Relaxed surfaces of ScAl19As20 (P-4)

Miller indices refer to the conventional cell with roughly a = 12.8 Å, c = 5.7 Å. A slab's termination, or an adsorbate's site, needn't be the most stable one. Unless it was free, the lattice is the bulk crystal's, which may come from another functional.

A (310) slab (38 Al, 40 As and 2 Sc atoms), relaxed in RPBE with the first 40 atoms held:
80
Lattice="5.7932 0 0 0 40.9692 0 0 0 21.1899" pbc="T T F"
Al 5.792 0.002 9.622
As 4.366 2.049 9.622
Al 0.017 4.104 9.643
As 4.368 6.16 9.616
Al 0.001 8.212 9.602
As 4.342 10.249 9.602
Al 0 12.291 9.604
As 4.342 14.333 9.606
Al 0.001 16.37 9.606
As 4.368 18.422 9.593
Al 0.017 20.478 9.565
As 4.366 22.532 9.586
Al 5.792 24.58 9.586
As 4.331 26.603 9.602
Al 5.776 28.639 9.611
As 4.266 30.621 9.607
Sc 0 32.775 9.604
As 4.266 34.929 9.601
Al 5.776 36.911 9.597
As 4.331 38.948 9.606
As 1.527 20.482 11.547
As 1.462 8.196 11.625
Al 2.902 10.246 11.649
As 1.451 12.289 11.646
Al 2.892 14.335 11.649
Al 2.897 18.395 11.617
Al 2.897 22.569 11.612
As 1.425 24.593 11.638
As 1.451 0.002 11.659
Al 2.902 2.045 11.656
As 1.462 4.095 11.679
Al 2.907 6.145 11.652
As 1.428 16.37 11.653
Al 2.886 26.63 11.652
As 1.425 28.667 11.667
Al 2.897 30.691 11.693
Al 2.897 34.865 11.688
As 1.428 36.89 11.652
Al 2.892 38.925 11.656
As 1.527 32.778 11.758
As 1.359 32.775 7.315
As 1.224 0.026 7.419
As 1.238 4.105 7.439
As 1.235 8.193 7.405
As 1.223 12.29 7.403
As 1.232 16.379 7.407
As 1.246 20.472 7.363
As 1.231 24.567 7.39
As 1.17 28.635 7.383
As 1.176 36.921 7.375
Al 2.383 30.666 8.05
Al 2.383 34.886 8.045
Al 2.425 2.06 8.114
Al 2.425 6.154 8.109
Al 2.408 10.245 8.085
Al 2.412 14.334 8.085
Al 2.428 18.428 8.076
Al 2.426 22.519 8.069
Al 2.4 26.615 8.075
Al 2.397 38.941 8.083
Al 5.327 8.182 13.15
Al 5.308 0.008 13.173
Al 5.309 4.096 13.178
Al 5.309 12.256 13.155
Al 5.279 16.322 13.179
Al 5.279 24.633 13.17
Al 5.301 28.69 13.19
Al 5.337 32.793 13.209
Al 5.308 36.901 13.188
Sc 5.604 20.48 13.553
As 4.131 10.216 13.845
As 4.094 18.352 13.814
As 4.092 22.607 13.809
As 4.124 2.05 13.86
As 4.134 6.149 13.852
As 4.108 14.281 13.856
As 4.094 26.662 13.863
As 4.145 30.737 13.882
As 4.147 34.852 13.876
As 4.111 38.939 13.859

A (310) slab (38 Al, 40 As and 2 Sc atoms), relaxed in RPBE with the first 40 atoms held:
80
Lattice="5.7932 0 0 0 40.9692 0 0 0 21.1899" pbc="T T F"
As 1.246 20.472 6.113
As 1.231 24.567 6.14
As 1.17 28.635 6.133
As 1.359 32.775 6.065
As 1.176 36.921 6.125
As 1.224 0.026 6.169
As 1.238 4.105 6.189
As 1.235 8.193 6.155
As 1.223 12.29 6.153
As 1.232 16.379 6.157
Al 2.408 10.245 6.835
Al 2.412 14.334 6.835
Al 2.428 18.428 6.826
Al 2.426 22.519 6.819
Al 2.4 26.615 6.825
Al 2.383 30.666 6.8
Al 2.383 34.886 6.795
Al 2.397 38.941 6.833
Al 2.425 2.06 6.864
Al 2.425 6.154 6.859
As 4.368 18.422 8.343
Al 0.017 20.478 8.315
As 4.366 22.532 8.336
Al 5.792 24.58 8.336
Al 5.776 36.911 8.347
Al 5.792 0.002 8.372
As 4.366 2.049 8.372
Al 0.017 4.104 8.393
As 4.368 6.16 8.366
Al 0.001 8.212 8.352
As 4.342 10.249 8.352
Al 0 12.291 8.354
As 4.342 14.333 8.356
Al 0.001 16.37 8.356
As 4.331 26.603 8.352
Al 5.776 28.639 8.361
As 4.266 30.621 8.357
Sc 0 32.775 8.354
As 4.266 34.929 8.351
As 4.331 38.948 8.356
As 1.468 0.01 10.421
As 1.484 4.103 10.435
As 1.47 8.192 10.403
As 1.468 12.279 10.402
As 1.462 16.389 10.41
As 1.485 20.477 10.365
As 1.452 24.564 10.398
As 1.457 28.672 10.412
As 1.455 36.896 10.407
Al 2.95 2.052 10.5
Al 2.952 6.154 10.494
Al 2.942 10.234 10.488
Al 2.928 14.333 10.486
Al 2.96 18.443 10.466
Al 2.957 22.513 10.46
Al 2.921 26.616 10.485
Al 2.944 30.705 10.538
As 1.538 32.788 10.54
Al 2.946 34.868 10.537
Al 2.936 38.935 10.496
Al 5.359 8.183 11.948
Al 5.35 12.254 11.936
Al 5.329 24.627 11.946
Al 5.352 0.013 11.96
Al 5.358 4.1 11.963
Al 5.336 16.324 11.952
Al 5.353 28.689 11.959
Al 5.375 32.796 12.012
Al 5.36 36.907 11.97
Sc 5.659 20.479 12.433
As 4.148 18.345 12.646
As 4.141 22.608 12.642
As 4.179 2.057 12.68
As 4.181 6.145 12.674
As 4.175 10.219 12.664
As 4.168 14.285 12.664
As 4.156 26.659 12.666
As 4.203 30.73 12.701
As 4.203 34.863 12.701
As 4.167 38.943 12.675

A (310) slab with H added as an adsorbate (38 Al, 40 As, 1 H and 2 Sc atoms, net moment 0.3 μB), relaxed in RPBE with the first 40 atoms held:
81
Lattice="5.7932 0 0 0 40.9692 0 0 0 21.1899" pbc="T T F"
As 1.246 20.472 6.113
As 1.231 24.567 6.14
As 1.17 28.635 6.133
As 1.359 32.775 6.065
As 1.176 36.921 6.125
As 1.224 0.026 6.169
As 1.238 4.105 6.189
As 1.235 8.193 6.155
As 1.223 12.29 6.153
As 1.232 16.379 6.157
Al 2.408 10.245 6.835
Al 2.412 14.334 6.835
Al 2.428 18.428 6.826
Al 2.426 22.519 6.819
Al 2.4 26.615 6.825
Al 2.383 30.666 6.8
Al 2.383 34.886 6.795
Al 2.397 38.941 6.833
Al 2.425 2.06 6.864
Al 2.425 6.154 6.859
As 4.368 18.422 8.343
Al 0.017 20.478 8.315
As 4.366 22.532 8.336
Al 5.792 24.58 8.336
Al 5.776 36.911 8.347
Al 5.792 0.002 8.372
As 4.366 2.049 8.372
Al 0.017 4.104 8.393
As 4.368 6.16 8.366
Al 0.001 8.212 8.352
As 4.342 10.249 8.352
Al 0 12.291 8.354
As 4.342 14.333 8.356
Al 0.001 16.37 8.356
As 4.331 26.603 8.352
Al 5.776 28.639 8.361
As 4.266 30.621 8.357
Sc 0 32.775 8.354
As 4.266 34.929 8.351
As 4.331 38.948 8.356
As 1.466 0.021 10.418
As 1.483 4.109 10.434
As 1.47 8.194 10.402
As 1.467 12.275 10.401
As 1.457 16.379 10.409
As 1.491 20.463 10.36
As 1.444 24.544 10.403
As 1.471 28.637 10.407
Al 2.888 30.728 10.428
As 1.454 36.906 10.403
Al 2.95 2.061 10.5
Al 2.953 6.158 10.493
Al 2.943 10.234 10.488
Al 2.929 14.326 10.488
Al 2.964 18.424 10.47
Al 2.963 22.489 10.465
Al 2.935 26.57 10.476
As 1.591 32.833 10.537
Al 3.006 34.91 10.539
Al 2.94 38.951 10.497
Al 5.302 33.072 11.762
Al 5.343 0.047 11.944
Al 5.36 8.185 11.947
Al 5.351 12.246 11.935
Al 5.316 24.54 11.946
Al 5.358 4.115 11.96
Al 5.332 16.3 11.955
Al 5.422 28.437 11.967
Al 5.364 36.983 11.963
Sc 5.607 20.436 12.384
As 4.515 30.722 12.386
As 4.175 2.08 12.683
As 4.179 6.155 12.676
As 4.174 10.217 12.667
As 4.161 14.268 12.668
As 4.123 18.297 12.666
As 4.099 22.578 12.679
As 4.113 26.558 12.716
As 4.16 38.99 12.686
As 4.177 34.982 12.763
H 3.531 30.691 13.551

A (310) slab with H added as an adsorbate (38 Al, 40 As, 1 H and 2 Sc atoms, net moment 0.2 μB), relaxed in RPBE with the first 40 atoms held:
81
Lattice="5.7932 0 0 0 40.9692 0 0 0 21.1899" pbc="T T F"
As 4.124 2.05 6.08
As 4.134 6.149 6.088
As 4.131 10.216 6.095
As 4.108 14.281 6.084
As 4.094 18.352 6.126
As 4.092 22.607 6.131
As 4.094 26.662 6.077
As 4.145 30.737 6.058
As 4.147 34.852 6.064
As 4.111 38.939 6.081
Sc 5.604 20.48 6.387
Al 5.301 28.69 6.749
Al 5.337 32.793 6.731
Al 5.308 0.008 6.767
Al 5.309 4.096 6.762
Al 5.327 8.182 6.79
Al 5.309 12.256 6.785
Al 5.279 16.322 6.761
Al 5.279 24.633 6.77
Al 5.308 36.901 6.752
Al 2.897 30.691 8.247
As 1.527 32.778 8.182
As 1.451 0.002 8.281
Al 2.902 2.045 8.284
As 1.462 4.095 8.26
Al 2.907 6.145 8.287
As 1.462 8.196 8.314
Al 2.902 10.246 8.291
As 1.451 12.289 8.294
Al 2.892 14.335 8.291
As 1.428 16.37 8.287
Al 2.897 18.395 8.323
Al 2.897 22.569 8.328
As 1.425 24.593 8.302
Al 2.886 26.63 8.287
As 1.425 28.667 8.273
Al 2.897 34.865 8.252
As 1.428 36.89 8.288
Al 2.892 38.925 8.284
As 1.527 20.482 8.393
As 4.369 2.068 10.33
As 4.371 6.147 10.337
As 4.365 10.237 10.342
As 4.358 14.32 10.346
Al 5.775 20.471 10.349
As 4.347 26.612 10.349
As 4.316 30.63 10.314
As 4.323 34.935 10.321
As 4.355 38.965 10.34
Al 0.046 0.026 10.416
Al 0.057 4.105 10.4
Al 0.047 8.19 10.437
Al 0.053 12.272 10.433
Al 0.094 16.319 10.446
As 4.397 18.368 10.358
As 4.394 22.569 10.366
Al 0.051 28.65 10.425
Al 0.042 36.932 10.43
Al 0.085 24.617 10.457
Sc 0.082 32.781 10.496
Al 2.46 2.062 11.87
Al 2.458 6.138 11.871
Al 2.447 10.21 11.871
Al 2.436 14.255 11.868
Al 2.5 18.169 11.866
Al 2.494 22.779 11.868
Al 2.432 26.695 11.883
Al 2.465 30.711 11.905
Al 2.48 34.901 11.924
Al 2.448 38.951 11.886
As 1.591 20.472 12.33
As 1.275 0.029 12.596
As 1.277 4.1 12.585
As 1.283 8.175 12.613
As 1.269 12.241 12.624
As 1.24 28.695 12.637
As 1.254 36.924 12.625
As 1.252 16.274 12.686
As 1.246 24.673 12.694
As 1.495 32.804 12.748
H 0.655 20.469 13.533

A (310) slab with H added as an adsorbate (38 Al, 40 As, 1 H and 2 Sc atoms, net moment 1 μB), relaxed in RPBE with the first 40 atoms held:
81
Lattice="5.7932 0 0 0 40.9692 0 0 0 21.1899" pbc="T T F"
As 1.246 20.472 6.113
As 1.231 24.567 6.14
As 1.17 28.635 6.133
As 1.359 32.775 6.065
As 1.176 36.921 6.125
As 1.224 0.026 6.169
As 1.238 4.105 6.189
As 1.235 8.193 6.155
As 1.223 12.29 6.153
As 1.232 16.379 6.157
Al 2.408 10.245 6.835
Al 2.412 14.334 6.835
Al 2.428 18.428 6.826
Al 2.426 22.519 6.819
Al 2.4 26.615 6.825
Al 2.383 30.666 6.8
Al 2.383 34.886 6.795
Al 2.397 38.941 6.833
Al 2.425 2.06 6.864
Al 2.425 6.154 6.859
As 4.368 18.422 8.343
Al 0.017 20.478 8.315
As 4.366 22.532 8.336
Al 5.792 24.58 8.336
Al 5.776 36.911 8.347
Al 5.792 0.002 8.372
As 4.366 2.049 8.372
Al 0.017 4.104 8.393
As 4.368 6.16 8.366
Al 0.001 8.212 8.352
As 4.342 10.249 8.352
Al 0 12.291 8.354
As 4.342 14.333 8.356
Al 0.001 16.37 8.356
As 4.331 26.603 8.352
Al 5.776 28.639 8.361
As 4.266 30.621 8.357
Sc 0 32.775 8.354
As 4.266 34.929 8.351
As 4.331 38.948 8.356
As 1.468 0.009 10.42
As 1.485 4.1 10.434
As 1.47 8.19 10.4
As 1.466 12.287 10.404
As 1.413 16.351 10.419
Al 2.893 18.37 10.403
As 1.485 20.467 10.373
Al 2.955 22.51 10.447
As 1.445 24.565 10.404
As 1.456 28.677 10.412
As 1.456 36.896 10.407
Al 2.95 2.052 10.5
Al 2.952 6.154 10.494
Al 2.936 10.241 10.488
Al 2.966 14.333 10.512
Al 2.915 26.623 10.484
Al 2.945 30.712 10.539
As 1.539 32.792 10.54
Al 2.948 34.872 10.538
Al 2.938 38.936 10.497
Al 5.356 8.177 11.941
Al 5.315 24.662 11.949
Al 5.354 0.016 11.96
Al 5.359 4.099 11.961
Al 5.35 12.245 11.958
Al 5.353 28.708 11.959
Al 5.378 32.808 12.013
Al 5.363 36.913 11.971
As 4.529 18.347 12.272
Al 5.776 16.137 12.528
Sc 5.781 20.63 12.514
As 4.123 22.636 12.646
As 4.181 2.054 12.68
As 4.182 6.138 12.673
As 4.171 10.202 12.662
As 4.161 14.247 12.678
As 4.144 26.684 12.669
As 4.202 30.742 12.703
As 4.204 34.869 12.703
As 4.169 38.944 12.676
H 0.938 16.318 13.806

A (310) slab (38 Al, 40 As and 2 Sc atoms), relaxed in RPBE with the first 40 atoms held:
80
Lattice="5.7932 0 0 0 40.9692 0 0 0 21.1899" pbc="T T F"
As 4.124 2.05 6.08
As 4.134 6.149 6.088
As 4.131 10.216 6.095
As 4.108 14.281 6.084
As 4.094 18.352 6.126
As 4.092 22.607 6.131
As 4.094 26.662 6.077
As 4.145 30.737 6.058
As 4.147 34.852 6.064
As 4.111 38.939 6.081
Sc 5.604 20.48 6.387
Al 5.301 28.69 6.749
Al 5.337 32.793 6.731
Al 5.308 0.008 6.767
Al 5.309 4.096 6.762
Al 5.327 8.182 6.79
Al 5.309 12.256 6.785
Al 5.279 16.322 6.761
Al 5.279 24.633 6.77
Al 5.308 36.901 6.752
Al 2.897 30.691 8.247
As 1.527 32.778 8.182
As 1.451 0.002 8.281
Al 2.902 2.045 8.284
As 1.462 4.095 8.26
Al 2.907 6.145 8.287
As 1.462 8.196 8.314
Al 2.902 10.246 8.291
As 1.451 12.289 8.294
Al 2.892 14.335 8.291
As 1.428 16.37 8.287
Al 2.897 18.395 8.323
Al 2.897 22.569 8.328
As 1.425 24.593 8.302
Al 2.886 26.63 8.287
As 1.425 28.667 8.273
Al 2.897 34.865 8.252
As 1.428 36.89 8.288
Al 2.892 38.925 8.284
As 1.527 20.482 8.393
As 4.37 2.069 10.33
As 4.373 6.149 10.338
As 4.367 10.24 10.345
As 4.361 14.326 10.342
As 4.349 26.604 10.349
As 4.322 30.624 10.309
As 4.323 34.938 10.314
As 4.356 38.963 10.344
Al 0.046 0.026 10.417
Al 0.057 4.108 10.401
Al 0.046 8.196 10.438
Al 0.045 12.284 10.43
Al 0.049 16.363 10.441
As 4.38 18.408 10.364
As 4.377 22.531 10.369
Al 0.047 28.629 10.419
Al 0.046 36.934 10.43
Al 0.044 20.47 10.456
Al 0.042 24.575 10.452
Sc 0.074 32.781 10.49
Al 2.463 2.068 11.874
Al 2.463 6.152 11.878
Al 2.458 10.241 11.888
Al 2.46 14.327 11.893
Al 2.464 18.424 11.904
Al 2.46 22.515 11.908
Al 2.448 26.614 11.905
Al 2.489 30.673 11.927
Al 2.49 34.887 11.93
Al 2.45 38.95 11.895
As 1.277 0.031 12.596
As 1.28 4.109 12.584
As 1.288 8.193 12.61
As 1.279 12.283 12.606
As 1.289 16.37 12.613
As 1.285 20.468 12.637
As 1.284 24.567 12.623
As 1.25 28.652 12.622
As 1.262 36.916 12.628
As 1.507 32.78 12.732

A (121) slab (38 Al, 40 As and 2 Sc atoms), relaxed in RPBE with the first 40 atoms held:
80
Lattice="14.1919 0 0 4.7297 16.725 0 0 0 21.1903" pbc="T T F"
Al 14.189 0.005 9.609
As 7.11 2.494 9.628
As 14.183 2.508 9.606
Al 2.349 3.346 9.614
Al 9.466 3.344 9.609
As 2.34 5.841 9.599
As 9.473 5.85 9.629
Al 4.704 6.66 9.644
Al 11.828 6.674 9.615
As 4.605 9.154 9.601
As 11.83 9.173 9.591
Sc 7.095 10.034 9.605
Al 14.186 10.028 9.598
As 14.207 12.536 9.581
As 7.098 12.674 9.607
Al 9.485 13.408 9.567
Al 16.552 13.393 9.595
As 9.478 15.91 9.609
As 16.557 15.895 9.603
Al 11.841 16.723 9.598
As 10.702 12.495 11.547
Al 3.548 0.04 11.643
Al 10.643 -0.002 11.647
As 10.648 2.504 11.65
As 17.715 12.541 11.636
Al 13.036 13.363 11.626
As 13.015 15.875 11.63
As 3.543 2.537 11.651
Al 5.916 3.35 11.661
Al 13.008 3.344 11.654
As 13.009 5.848 11.66
As 5.912 5.856 11.683
Al 8.29 6.666 11.688
Al 15.369 6.683 11.654
As 15.344 9.188 11.658
Al 3.504 10.029 11.658
Al 10.685 10 11.656
Al 5.869 13.412 11.651
As 5.915 15.914 11.659
As 8.337 9.157 11.763
As 8.21 9.238 7.315
As 3.371 2.647 7.42
As 10.454 2.634 7.404
As 5.733 5.971 7.445
As 12.816 5.968 7.406
As 15.136 9.325 7.372
As 10.469 12.668 7.364
As 17.563 12.676 7.404
As 12.83 16.011 7.395
As 5.718 16.073 7.386
Al 3.157 0.29 8.088
Al 10.244 0.278 8.084
Al 5.525 3.614 8.115
Al 12.605 3.617 8.085
Al 7.909 6.935 8.081
Al 14.96 6.971 8.079
Al 3.081 10.315 8.073
Al 10.284 10.305 8.052
Al 5.506 13.722 8.072
Al 12.611 13.652 8.074
Al 6.728 0.317 13.154
Al 13.788 0.294 13.166
Al 1.954 3.621 13.177
Al 9.091 3.623 13.177
Al 4.306 6.955 13.178
Al 11.435 6.965 13.186
Al 6.669 10.273 13.205
Al 13.794 10.317 13.182
Al 16.158 13.67 13.166
Sc 9.325 13.475 13.586
As 6.858 12.62 13.811
As 14.003 12.677 13.848
As 9.323 16.084 13.807
As 13.997 2.643 13.863
As 6.939 2.656 13.856
As 2.161 5.974 13.859
As 9.302 5.96 13.887
As 4.506 9.305 13.854
As 11.662 9.326 13.877
As 16.371 16.021 13.851

A (121) slab (38 Al, 40 As and 2 Sc atoms), relaxed in RPBE with the first 40 atoms held:
80
Lattice="14.1919 0 0 4.7297 16.725 0 0 0 21.1903" pbc="T T F"
As 8.21 9.238 6.065
As 15.136 9.325 6.122
As 10.469 12.668 6.114
As 12.83 16.011 6.145
As 5.718 16.073 6.136
As 3.371 2.647 6.17
As 10.454 2.634 6.154
As 5.733 5.971 6.195
As 12.816 5.968 6.156
As 17.563 12.676 6.154
Al 3.157 0.29 6.838
Al 10.244 0.278 6.834
Al 12.605 3.617 6.835
Al 7.909 6.935 6.831
Al 14.96 6.971 6.829
Al 3.081 10.315 6.823
Al 10.284 10.305 6.802
Al 5.506 13.722 6.822
Al 12.611 13.652 6.824
Al 5.525 3.614 6.865
As 2.34 5.841 8.349
As 11.83 9.173 8.341
Al 14.186 10.028 8.348
As 14.207 12.536 8.331
Al 9.485 13.408 8.317
Al 16.552 13.393 8.345
Al 11.841 16.723 8.348
Al 14.189 0.005 8.359
As 7.11 2.494 8.378
As 14.183 2.508 8.356
Al 2.349 3.346 8.364
Al 9.466 3.344 8.359
As 9.473 5.85 8.379
Al 4.704 6.66 8.394
Al 11.828 6.674 8.365
As 4.605 9.154 8.351
Sc 7.095 10.034 8.355
As 7.098 12.674 8.357
As 9.478 15.91 8.359
As 16.557 15.895 8.353
As 3.562 2.492 10.405
As 10.67 2.488 10.4
As 5.934 5.833 10.435
As 13.02 5.846 10.42
As 15.372 9.186 10.407
As 3.557 12.539 10.398
As 10.661 12.524 10.361
As 5.93 15.888 10.426
As 13.024 15.869 10.405
Al 5.951 3.313 10.504
Al 13.044 3.321 10.494
Al 8.33 6.64 10.531
Al 15.402 6.661 10.489
As 8.342 9.147 10.546
Al 3.551 10.013 10.502
Al 10.713 10.01 10.478
Al 13.039 13.337 10.451
Al 5.945 13.372 10.519
Al 8.324 16.692 10.503
Al 15.404 16.694 10.487
Al 1.999 3.58 11.947
Al 16.194 13.643 11.942
Al 6.765 0.297 11.955
Al 13.823 0.264 11.954
Al 9.137 3.595 11.956
Al 4.344 6.917 11.954
Al 11.466 6.953 11.967
Al 6.699 10.239 12.013
Al 13.834 10.297 11.953
Sc 9.356 13.452 12.448
As 14.041 12.651 12.646
As 6.99 2.631 12.678
As 14.045 2.609 12.674
As 2.207 5.929 12.663
As 9.351 5.926 12.704
As 4.542 9.261 12.676
As 11.704 9.311 12.675
As 6.891 12.579 12.672
As 16.412 15.988 12.666
As 9.368 16.064 12.662

A (121) slab with H added as an adsorbate (38 Al, 40 As, 1 H and 2 Sc atoms), relaxed in RPBE with the first 40 atoms held:
81
Lattice="14.1919 0 0 4.7297 16.725 0 0 0 21.1903" pbc="T T F"
As 8.21 9.238 6.065
As 15.136 9.325 6.122
As 10.469 12.668 6.114
As 12.83 16.011 6.145
As 5.718 16.073 6.136
As 3.371 2.647 6.17
As 10.454 2.634 6.154
As 5.733 5.971 6.195
As 12.816 5.968 6.156
As 17.563 12.676 6.154
Al 3.157 0.29 6.838
Al 10.244 0.278 6.834
Al 12.605 3.617 6.835
Al 7.909 6.935 6.831
Al 14.96 6.971 6.829
Al 3.081 10.315 6.823
Al 10.284 10.305 6.802
Al 5.506 13.722 6.822
Al 12.611 13.652 6.824
Al 5.525 3.614 6.865
As 2.34 5.841 8.349
As 11.83 9.173 8.341
Al 14.186 10.028 8.348
As 14.207 12.536 8.331
Al 9.485 13.408 8.317
Al 16.552 13.393 8.345
Al 11.841 16.723 8.348
Al 14.189 0.005 8.359
As 7.11 2.494 8.378
As 14.183 2.508 8.356
Al 2.349 3.346 8.364
Al 9.466 3.344 8.359
As 9.473 5.85 8.379
Al 4.704 6.66 8.394
Al 11.828 6.674 8.365
As 4.605 9.154 8.351
Sc 7.095 10.034 8.355
As 7.098 12.674 8.357
As 9.478 15.91 8.359
As 16.557 15.895 8.353
As 10.668 2.489 10.401
As 3.568 2.615 10.404
As 13.038 5.812 10.393
As 5.942 5.851 10.437
As 15.391 9.172 10.38
Al 10.615 10.059 10.359
As 10.673 12.54 10.414
As 17.644 12.493 10.395
Al 13.042 13.363 10.446
As 5.96 15.865 10.413
As 13.011 15.888 10.418
Al 3.605 0.152 10.508
Al 5.992 3.334 10.518
Al 13.06 3.283 10.503
Al 8.344 6.643 10.538
Al 15.43 6.633 10.52
Al 3.591 9.965 10.515
Al 5.785 13.289 10.527
Al 15.408 16.69 10.497
As 8.316 9.146 10.577
Sc 8.655 13.931 11.365
Al 6.682 0.317 11.915
Al 13.851 0.266 11.939
Al 1.957 3.635 11.949
Al 11.38 6.723 11.911
Al 4.333 6.935 11.943
Al 6.602 10.327 11.908
Al 16.169 13.705 11.935
Al 9.105 3.559 11.954
Al 14.057 10.439 11.96
As 11.957 9.14 12.339
As 6.974 2.625 12.701
As 14.049 2.599 12.694
As 2.209 5.957 12.709
As 4.536 9.252 12.702
As 6.802 12.616 12.685
As 14.024 12.737 12.7
As 16.44 16.022 12.682
As 9.3 16.129 12.665
As 9.283 5.882 12.761
H 11.15 9.695 13.504

A (121) slab with H added as an adsorbate (38 Al, 40 As, 1 H and 2 Sc atoms), relaxed in RPBE with the first 40 atoms held:
81
Lattice="14.1919 0 0 4.7297 16.725 0 0 0 21.1903" pbc="T T F"
As 13.997 2.643 6.078
As 6.939 2.656 6.084
As 2.161 5.974 6.081
As 9.302 5.96 6.053
As 4.506 9.305 6.086
As 11.662 9.326 6.063
As 6.858 12.62 6.13
As 14.003 12.677 6.092
As 16.371 16.021 6.089
As 9.323 16.084 6.133
Sc 9.325 13.475 6.355
Al 6.669 10.273 6.736
Al 6.728 0.317 6.787
Al 13.788 0.294 6.774
Al 1.954 3.621 6.764
Al 9.091 3.623 6.763
Al 4.306 6.955 6.762
Al 11.435 6.965 6.755
Al 13.794 10.317 6.758
Al 16.158 13.67 6.774
As 8.337 9.157 8.177
Al 3.548 0.04 8.297
Al 10.643 -0.002 8.294
As 3.543 2.537 8.289
As 10.648 2.504 8.291
Al 5.916 3.35 8.279
Al 13.008 3.344 8.287
As 13.009 5.848 8.28
As 5.912 5.856 8.258
Al 8.29 6.666 8.252
Al 15.369 6.683 8.287
As 15.344 9.188 8.282
Al 3.504 10.029 8.282
Al 10.685 10 8.284
As 17.715 12.541 8.304
Al 5.869 13.412 8.289
Al 13.036 13.363 8.315
As 5.915 15.914 8.282
As 13.015 15.875 8.31
As 10.702 12.495 8.394
As 7.112 2.503 10.331
As 14.205 2.506 10.339
As 2.364 5.84 10.343
As 9.48 5.82 10.305
As 4.662 9.127 10.321
As 11.848 9.148 10.343
As 7.138 12.645 10.329
Al 16.518 13.409 10.337
As 9.481 15.902 10.346
Al 2.406 3.319 10.436
Al 9.502 3.306 10.426
Al 4.776 6.604 10.418
Al 11.868 6.627 10.433
Al 14.212 9.983 10.424
As 14.197 12.516 10.393
As 16.575 15.904 10.366
Al 4.778 16.719 10.419
Al 11.872 16.709 10.445
Sc 7.2 9.974 10.521
Al 9.553 13.375 10.471
Al 3.211 0.332 11.869
Al 10.227 0.282 11.861
Al 5.55 3.625 11.858
Al 12.609 3.589 11.86
Al 7.949 6.914 11.881
Al 14.95 6.9 11.866
Al 3.058 10.027 11.882
Al 10.31 10.281 11.895
Al 12.598 13.659 11.886
Al 5.754 13.848 11.891
As 3.67 12.457 12.29
As 10.487 2.603 12.616
As 3.422 2.652 12.624
As 12.84 5.913 12.628
As 5.792 5.953 12.604
As 12.857 15.988 12.632
As 15.111 9.247 12.672
As 10.509 12.625 12.661
As 5.775 16.13 12.668
As 8.322 9.16 12.781
H 17.067 13.012 13.467

A (121) slab with H added as an adsorbate (38 Al, 40 As, 1 H and 2 Sc atoms), relaxed in RPBE with the first 40 atoms held:
81
Lattice="14.1919 0 0 4.7297 16.725 0 0 0 21.1903" pbc="T T F"
As 8.21 9.238 6.065
As 15.136 9.325 6.122
As 10.469 12.668 6.114
As 12.83 16.011 6.145
As 5.718 16.073 6.136
As 3.371 2.647 6.17
As 10.454 2.634 6.154
As 5.733 5.971 6.195
As 12.816 5.968 6.156
As 17.563 12.676 6.154
Al 3.157 0.29 6.838
Al 10.244 0.278 6.834
Al 12.605 3.617 6.835
Al 7.909 6.935 6.831
Al 14.96 6.971 6.829
Al 3.081 10.315 6.823
Al 10.284 10.305 6.802
Al 5.506 13.722 6.822
Al 12.611 13.652 6.824
Al 5.525 3.614 6.865
As 2.34 5.841 8.349
As 11.83 9.173 8.341
Al 14.186 10.028 8.348
As 14.207 12.536 8.331
Al 9.485 13.408 8.317
Al 16.552 13.393 8.345
Al 11.841 16.723 8.348
Al 14.189 0.005 8.359
As 7.11 2.494 8.378
As 14.183 2.508 8.356
Al 2.349 3.346 8.364
Al 9.466 3.344 8.359
As 9.473 5.85 8.379
Al 4.704 6.66 8.394
Al 11.828 6.674 8.365
As 4.605 9.154 8.351
Sc 7.095 10.034 8.355
As 7.098 12.674 8.357
As 9.478 15.91 8.359
As 16.557 15.895 8.353
As 3.534 2.486 10.421
As 10.707 2.477 10.373
Al 5.871 3.372 10.386
As 13.014 5.855 10.421
As 15.377 9.193 10.402
As 3.563 12.536 10.385
As 10.666 12.514 10.354
As 13.04 15.838 10.38
As 5.926 15.882 10.426
Al 13.083 3.328 10.499
As 5.937 5.861 10.457
Al 8.354 6.647 10.537
Al 15.405 6.666 10.494
As 8.344 9.146 10.549
Al 3.568 10.005 10.509
Al 10.723 9.995 10.491
Al 13.053 13.293 10.46
Al 5.96 13.351 10.531
Al 8.323 16.678 10.508
Al 15.439 16.667 10.518
Al 6.686 0.048 11.933
Al 13.805 0.277 11.925
Al 1.95 3.615 11.928
Al 9.37 3.751 11.942
Al 4.291 6.952 11.928
Al 11.481 7.02 11.946
Al 13.836 10.315 11.935
Al 16.199 13.639 11.923
Al 6.654 10.243 11.959
As 7.251 2.458 12.325
Sc 9.205 13.504 12.311
As 14.035 2.606 12.692
As 2.19 5.936 12.682
As 4.528 9.259 12.695
As 11.72 9.346 12.705
As 6.813 12.553 12.717
As 14.058 12.656 12.661
As 16.426 15.974 12.693
As 9.369 6.009 12.767
As 9.274 16.129 12.767
H 6.476 2.981 13.529
